Relaxed structures from a DFT study of Hf(OMe)4 adsorbed on Ru(0001), with a full layer of H in fcc hollows

They can include metastable forms and reference structures, such as a clean host or a free molecule. Learned potentials proposed many of the starting structures, and made any amorphous part.

A slab (C4H28HfO4Ru64), relaxed in r2SCAN+rVV10 with the first 32 atoms held:
101
Lattice="10.788 0 0 -5.394 9.3427 0 0 0 31" pbc="T T F"
Ru 0 1.557 5
Ru 2.697 1.557 5
Ru 5.394 1.557 5
Ru 8.091 1.557 5
Ru -1.349 3.893 5
Ru 1.349 3.893 5
Ru 4.045 3.893 5
Ru 6.743 3.893 5
Ru -2.697 6.229 5
Ru 0 6.229 5
Ru 2.697 6.229 5
Ru 5.394 6.229 5
Ru -4.045 8.564 5
Ru -1.349 8.564 5
Ru 1.349 8.564 5
Ru 4.045 8.564 5
Ru 1.349 0.779 7.126
Ru 4.045 0.779 7.126
Ru 6.743 0.779 7.126
Ru 9.44 0.779 7.126
Ru 0 3.114 7.126
Ru 2.697 3.114 7.126
Ru 5.394 3.114 7.126
Ru 8.091 3.114 7.126
Ru -1.349 5.45 7.126
Ru 1.349 5.45 7.126
Ru 4.045 5.45 7.126
Ru 6.743 5.45 7.126
Ru -2.697 7.786 7.126
Ru 0 7.786 7.126
Ru 2.697 7.786 7.126
Ru 5.394 7.786 7.126
Ru 0.006 1.555 9.238
Ru 2.701 1.555 9.238
Ru 5.399 1.555 9.231
Ru 8.096 1.555 9.231
Ru -1.343 3.89 9.233
Ru 1.353 3.889 9.238
Ru 4.049 3.89 9.233
Ru 6.748 3.89 9.227
Ru -2.692 6.226 9.227
Ru 0.005 6.225 9.231
Ru 2.703 6.226 9.231
Ru 5.399 6.226 9.227
Ru -4.041 8.563 9.233
Ru -1.344 8.561 9.231
Ru 1.354 8.561 9.232
Ru 4.051 8.561 9.231
Ru 1.356 0.774 11.344
Ru 4.054 0.774 11.339
Ru 6.75 0.775 11.337
Ru 9.446 0.774 11.34
Ru 0.008 3.11 11.344
Ru 2.705 3.111 11.344
Ru 5.403 3.107 11.334
Ru 8.098 3.108 11.335
Ru -1.339 5.448 11.335
Ru 1.356 5.447 11.339
Ru 4.051 5.448 11.335
Ru 6.751 5.445 11.332
Ru -2.687 7.782 11.334
Ru 0.007 7.782 11.337
Ru 2.705 7.781 11.337
Ru 5.399 7.782 11.335
H 1.359 2.33 12.371
H 4.07 2.319 12.368
H 6.753 2.329 12.375
H 9.433 2.318 12.369
H -2.696 4.671 12.358
H 0.012 4.686 12.368
H 2.704 4.685 12.368
H 5.412 4.671 12.357
H -4.036 6.992 12.357
H -1.338 7.001 12.375
H 1.359 7.003 12.374
H 4.056 7.001 12.374
H -2.67 9.329 12.368
H 0.012 9.336 12.374
H 2.706 9.336 12.374
H 5.386 9.33 12.368
H 5.004 3.408 14.54
H 8.508 3.417 14.547
H -1.384 4.946 14.54
H 4.116 4.941 14.539
H -3.159 7.966 14.547
H 5.857 7.982 14.529
O 1.364 0.468 14.793
O -0.246 3.254 14.797
O 2.971 3.255 14.801
C 4.166 3.947 14.999
C -1.436 3.952 15.002
C -4.045 8.431 14.996
Hf 1.362 2.325 15.328
H -1.638 4.076 16.072
H 4.375 4.069 16.068
H -4.059 8.193 16.066
O 1.359 2.318 17.229
C 1.37 2.304 18.622
H 1.6 1.301 18.994
H 0.393 2.602 19.016
H 2.124 2.997 19.007

A slab (C4H28HfO4Ru64), relaxed in r2SCAN+rVV10 with the first 32 atoms held:
101
Lattice="10.788 0 0 -5.394 9.3427 0 0 0 31" pbc="T T F"
Ru 0 1.557 5
Ru 2.697 1.557 5
Ru 5.394 1.557 5
Ru 8.091 1.557 5
Ru -1.349 3.893 5
Ru 1.349 3.893 5
Ru 4.045 3.893 5
Ru 6.743 3.893 5
Ru -2.697 6.229 5
Ru 0 6.229 5
Ru 2.697 6.229 5
Ru 5.394 6.229 5
Ru -4.045 8.564 5
Ru -1.349 8.564 5
Ru 1.349 8.564 5
Ru 4.045 8.564 5
Ru 1.349 0.779 7.126
Ru 4.045 0.779 7.126
Ru 6.743 0.779 7.126
Ru 9.44 0.779 7.126
Ru 0 3.114 7.126
Ru 2.697 3.114 7.126
Ru 5.394 3.114 7.126
Ru 8.091 3.114 7.126
Ru -1.349 5.45 7.126
Ru 1.349 5.45 7.126
Ru 4.045 5.45 7.126
Ru 6.743 5.45 7.126
Ru -2.697 7.786 7.126
Ru 0 7.786 7.126
Ru 2.697 7.786 7.126
Ru 5.394 7.786 7.126
Ru 0.005 1.553 9.234
Ru 2.702 1.553 9.235
Ru 5.399 1.554 9.232
Ru 8.096 1.554 9.233
Ru -1.344 3.889 9.227
Ru 1.354 3.89 9.231
Ru 4.052 3.889 9.227
Ru 6.747 3.89 9.232
Ru -2.693 6.227 9.235
Ru 0.006 6.225 9.231
Ru 2.702 6.226 9.231
Ru 5.4 6.226 9.234
Ru -4.04 8.562 9.234
Ru -1.345 8.562 9.235
Ru 1.354 8.562 9.227
Ru 4.051 8.562 9.234
Ru 1.356 0.768 11.343
Ru 4.054 0.774 11.341
Ru 6.75 0.772 11.337
Ru 9.447 0.774 11.341
Ru 0.003 3.113 11.333
Ru 2.709 3.112 11.334
Ru 5.399 3.112 11.337
Ru 8.101 3.111 11.337
Ru -1.341 5.441 11.333
Ru 1.356 5.446 11.338
Ru 4.053 5.441 11.334
Ru 6.75 5.445 11.341
Ru -2.695 7.785 11.342
Ru 0.011 7.784 11.333
Ru 2.7 7.784 11.333
Ru 5.407 7.784 11.343
H 1.357 2.34 12.339
H -1.33 6.998 12.339
H 4.047 6.996 12.339
H 2.722 0.005 12.374
H 10.783 0.003 12.374
H -1.335 2.327 12.378
H 4.052 2.326 12.377
H 6.753 2.33 12.369
H -2.688 4.67 12.377
H 0.017 4.67 12.374
H 2.701 4.67 12.374
H 5.404 4.671 12.378
H 1.357 6.993 12.374
H 6.751 6.983 12.374
H 0.006 9.335 12.378
H 2.711 9.337 12.377
H 0.512 2.936 14.602
H 2.283 2.901 14.576
H -1.349 5.915 14.581
H 3.928 6.004 14.607
H -0.436 7.433 14.611
H 3.073 7.556 14.572
O -2.47 7.618 14.842
O 1.365 1.083 14.851
O 5.107 7.671 14.85
C 1.395 2.464 15.049
C 3.895 7.008 15.049
C -1.289 6.904 15.052
Hf -4.059 8.571 15.39
H 1.416 2.705 16.118
H -1.099 6.768 16.123
H 3.673 6.909 16.118
O -4.053 8.567 17.291
C -4.058 8.567 18.685
H 1.404 0.247 19.068
H -3.207 7.997 19.071
H 5.81 8.116 19.066

A slab (C4H28HfO4Ru64), relaxed in r2SCAN+rVV10 with the first 32 atoms held:
101
Lattice="10.788 0 0 -5.394 9.3427 0 0 0 31" pbc="T T F"
Ru 0 1.557 5
Ru 2.697 1.557 5
Ru 5.394 1.557 5
Ru 8.091 1.557 5
Ru -1.349 3.893 5
Ru 1.349 3.893 5
Ru 4.045 3.893 5
Ru 6.743 3.893 5
Ru -2.697 6.229 5
Ru 0 6.229 5
Ru 2.697 6.229 5
Ru 5.394 6.229 5
Ru -4.045 8.564 5
Ru -1.349 8.564 5
Ru 1.349 8.564 5
Ru 4.045 8.564 5
Ru 1.349 0.779 7.126
Ru 4.045 0.779 7.126
Ru 6.743 0.779 7.126
Ru 9.44 0.779 7.126
Ru 0 3.114 7.126
Ru 2.697 3.114 7.126
Ru 5.394 3.114 7.126
Ru 8.091 3.114 7.126
Ru -1.349 5.45 7.126
Ru 1.349 5.45 7.126
Ru 4.045 5.45 7.126
Ru 6.743 5.45 7.126
Ru -2.697 7.786 7.126
Ru 0 7.786 7.126
Ru 2.697 7.786 7.126
Ru 5.394 7.786 7.126
Ru 0.003 1.556 9.232
Ru 2.704 1.557 9.241
Ru 8.098 1.555 9.232
Ru -1.347 3.89 9.223
Ru 1.358 3.893 9.223
Ru 4.054 3.889 9.243
Ru -2.696 6.222 9.236
Ru 0.008 6.224 9.24
Ru 2.698 6.222 9.221
Ru 5.402 6.223 9.228
Ru -4.038 8.562 9.231
Ru -1.344 8.56 9.214
Ru 1.351 8.564 9.22
Ru 4.049 8.556 9.226
Ru 5.399 1.56 9.256
Ru 6.74 3.886 9.251
Ru 6.763 0.75 11.325
Ru 1.352 0.768 11.337
Ru 4.043 0.757 11.337
Ru 9.45 0.772 11.335
Ru 0.004 3.119 11.332
Ru 2.688 3.095 11.338
Ru 8.116 3.112 11.328
Ru -1.342 5.439 11.333
Ru 1.343 5.444 11.325
Ru 6.767 5.453 11.34
Ru -2.687 7.79 11.332
Ru 0.006 7.785 11.328
Ru 2.693 7.798 11.314
Ru 5.406 7.801 11.324
Ru 5.397 3.107 11.413
Ru 4.072 5.438 11.389
H 6.871 2.262 12.29
H 1.341 7.001 12.346
H 4.012 6.984 12.34
H 5.404 0.012 12.37
H 3.854 2.185 12.353
H -1.332 2.324 12.373
H 1.342 2.334 12.366
H 8.066 4.646 12.392
H 0.014 4.671 12.381
H 2.76 4.683 12.378
H -3.999 7.021 12.363
H -1.333 7.003 12.363
H -5.388 9.337 12.381
H -2.686 9.326 12.382
H 2.717 9.335 12.371
H 5.36 5.233 12.501
O 5.33 3.279 13.601
H 4.771 1.406 14.313
H 6.525 1.718 14.264
Hf 4.005 4.806 14.368
C 5.544 2.171 14.454
H 2.75 8.371 14.604
O 2.862 6.322 14.7
H 1.194 7.526 14.717
H 1.009 2.514 14.87
O 2.847 3.409 15.035
H 7.261 4.415 15.114
C 2.237 7.513 15.056
H 5.507 2.506 15.495
C 1.536 3.238 15.503
H 0.98 4.183 15.484
O 5.433 5.261 15.581
C 6.778 5.027 15.886
H 7.315 5.979 15.954
H 2.251 7.639 16.144
H 1.547 2.855 16.528
H 6.87 4.513 16.849

A slab (C4H28HfO4Ru64), relaxed in rev-vdW-DF2 with the first 32 atoms held:
101
Lattice="10.8452 0 0 -5.4226 9.3922 0 0 0 31.1643" pbc="T T F"
Ru 0 1.565 5.027
Ru 2.711 1.565 5.027
Ru 5.423 1.565 5.027
Ru 8.134 1.565 5.027
Ru -1.356 3.914 5.027
Ru 1.356 3.914 5.027
Ru 4.066 3.914 5.027
Ru 6.779 3.914 5.027
Ru -2.711 6.262 5.027
Ru 0 6.262 5.027
Ru 2.711 6.262 5.027
Ru 5.423 6.262 5.027
Ru -4.066 8.609 5.027
Ru -1.356 8.609 5.027
Ru 1.356 8.609 5.027
Ru 4.066 8.609 5.027
Ru 1.356 0.783 7.164
Ru 4.066 0.783 7.164
Ru 6.779 0.783 7.164
Ru 9.49 0.783 7.164
Ru 0 3.131 7.164
Ru 2.711 3.131 7.164
Ru 5.423 3.131 7.164
Ru 8.134 3.131 7.164
Ru -1.356 5.479 7.164
Ru 1.356 5.479 7.164
Ru 4.066 5.479 7.164
Ru 6.779 5.479 7.164
Ru -2.711 7.827 7.164
Ru 0 7.827 7.164
Ru 2.711 7.827 7.164
Ru 5.423 7.827 7.164
Ru 0.005 1.563 9.281
Ru 2.716 1.562 9.28
Ru 5.428 1.563 9.281
Ru 8.139 1.562 9.28
Ru -1.351 3.911 9.28
Ru 1.361 3.911 9.28
Ru 4.072 3.911 9.283
Ru 6.783 3.911 9.284
Ru -2.707 6.259 9.281
Ru 0.005 6.259 9.277
Ru 2.717 6.259 9.281
Ru 5.428 6.258 9.283
Ru -4.062 8.607 9.28
Ru -1.35 8.607 9.278
Ru 1.361 8.607 9.278
Ru 4.072 8.607 9.28
Ru 1.363 0.779 11.397
Ru 4.072 0.78 11.394
Ru 6.787 0.78 11.394
Ru 9.496 0.779 11.396
Ru 0.007 3.128 11.396
Ru 2.718 3.127 11.398
Ru 5.429 3.127 11.399
Ru 8.141 3.127 11.397
Ru -1.349 5.473 11.393
Ru 1.362 5.473 11.394
Ru 4.074 5.475 11.399
Ru 6.785 5.475 11.399
Ru -2.706 7.824 11.394
Ru 0.007 7.823 11.393
Ru 2.72 7.824 11.394
Ru 5.43 7.823 11.398
H -1.346 2.343 12.443
H 1.365 2.343 12.443
H 4.067 2.341 12.438
H 6.795 2.34 12.44
H -2.696 4.685 12.438
H 0.01 4.691 12.442
H 2.713 4.685 12.439
H 5.431 4.691 12.438
H -4.06 7.048 12.439
H -1.341 7.043 12.43
H 1.358 7.042 12.43
H 4.078 7.049 12.438
H -5.413 9.387 12.443
H -2.702 9.387 12.442
H 0.009 9.38 12.43
H 2.72 9.387 12.442
H 4.492 1.026 14.662
H 6.277 0.993 14.7
H -1.776 5.731 14.676
H 1.799 5.79 14.692
H -2.658 7.284 14.686
H 2.708 7.327 14.674
O 5.41 2.837 15.047
O 3.83 5.631 15.043
O 7.04 5.603 15.046
C 5.382 1.442 15.168
C -2.592 6.291 15.168
C 2.63 6.342 15.169
Hf 5.426 4.691 15.614
H 5.353 1.138 16.23
H -2.325 6.436 16.23
H 2.376 6.504 16.232
O 5.423 4.694 17.527
C 5.425 4.694 18.926
H 5.572 3.673 19.313
H 4.467 5.079 19.314
H 6.237 5.332 19.312

A slab (C4H28HfO4Ru64), relaxed in vdW-DF2 with the first 32 atoms held:
101
Lattice="11.1785 0 0 -5.5893 9.6809 0 0 0 32.1222" pbc="T T F"
Ru 0 1.613 5.181
Ru 2.795 1.613 5.181
Ru 5.589 1.613 5.181
Ru 8.384 1.613 5.181
Ru -1.398 4.034 5.181
Ru 1.398 4.034 5.181
Ru 4.191 4.034 5.181
Ru 6.987 4.034 5.181
Ru -2.795 6.455 5.181
Ru 0 6.455 5.181
Ru 2.795 6.455 5.181
Ru 5.589 6.455 5.181
Ru -4.191 8.874 5.181
Ru -1.398 8.874 5.181
Ru 1.398 8.874 5.181
Ru 4.191 8.874 5.181
Ru 1.398 0.807 7.384
Ru 4.191 0.807 7.384
Ru 6.987 0.807 7.384
Ru 9.782 0.807 7.384
Ru 0 3.227 7.384
Ru 2.795 3.227 7.384
Ru 5.589 3.227 7.384
Ru 8.384 3.227 7.384
Ru -1.398 5.647 7.384
Ru 1.398 5.647 7.384
Ru 4.191 5.647 7.384
Ru 6.987 5.647 7.384
Ru -2.795 8.068 7.384
Ru 0 8.068 7.384
Ru 2.795 8.068 7.384
Ru 5.589 8.068 7.384
Ru 0.006 1.611 9.566
Ru 2.8 1.611 9.566
Ru 5.595 1.611 9.566
Ru 8.39 1.611 9.566
Ru -1.392 4.031 9.565
Ru 1.403 4.031 9.566
Ru 4.198 4.031 9.568
Ru 6.992 4.031 9.569
Ru -2.789 6.451 9.566
Ru 0.006 6.451 9.563
Ru 2.801 6.451 9.566
Ru 5.595 6.451 9.568
Ru -4.186 8.872 9.565
Ru -1.391 8.872 9.563
Ru 1.403 8.871 9.563
Ru 4.198 8.872 9.565
Ru 1.404 0.803 11.748
Ru 4.197 0.804 11.746
Ru 6.995 0.804 11.744
Ru 9.787 0.803 11.748
Ru 0.006 3.225 11.747
Ru 2.802 3.224 11.749
Ru 5.596 3.225 11.748
Ru 8.391 3.225 11.748
Ru -1.39 5.642 11.745
Ru 1.404 5.642 11.745
Ru 4.2 5.643 11.749
Ru 6.993 5.644 11.749
Ru -2.79 8.066 11.743
Ru 0.007 8.065 11.745
Ru 2.803 8.066 11.744
Ru 5.596 8.065 11.748
H -1.391 2.417 12.771
H 1.403 2.417 12.77
H 4.191 2.414 12.767
H 7.001 2.415 12.764
H -2.782 4.834 12.769
H 0.007 4.838 12.772
H 2.794 4.833 12.767
H 5.596 4.839 12.768
H -4.187 7.266 12.764
H -1.387 7.259 12.759
H 1.4 7.26 12.761
H 4.199 7.266 12.765
H -5.583 9.678 12.771
H -2.787 9.678 12.772
H 0.005 9.674 12.764
H 2.801 9.678 12.772
H -2.845 7.617 15.136
H 4.826 1.223 15.173
H 6.602 1.248 15.165
H 1.962 5.933 15.168
H -1.921 6.099 15.17
H 2.826 7.485 15.157
O 5.69 3.063 15.578
O 3.991 5.823 15.578
O 7.23 5.913 15.557
C -2.737 6.653 15.647
C 5.71 1.643 15.664
C 2.751 6.515 15.659
Hf 5.64 4.935 16.178
H 5.72 1.321 16.711
H 2.47 6.679 16.705
H -2.475 6.837 16.694
O 5.657 4.948 18.122
C 5.68 4.967 19.543
H 5.866 3.961 19.93
H 4.72 5.321 19.93
H 6.471 5.633 19.898
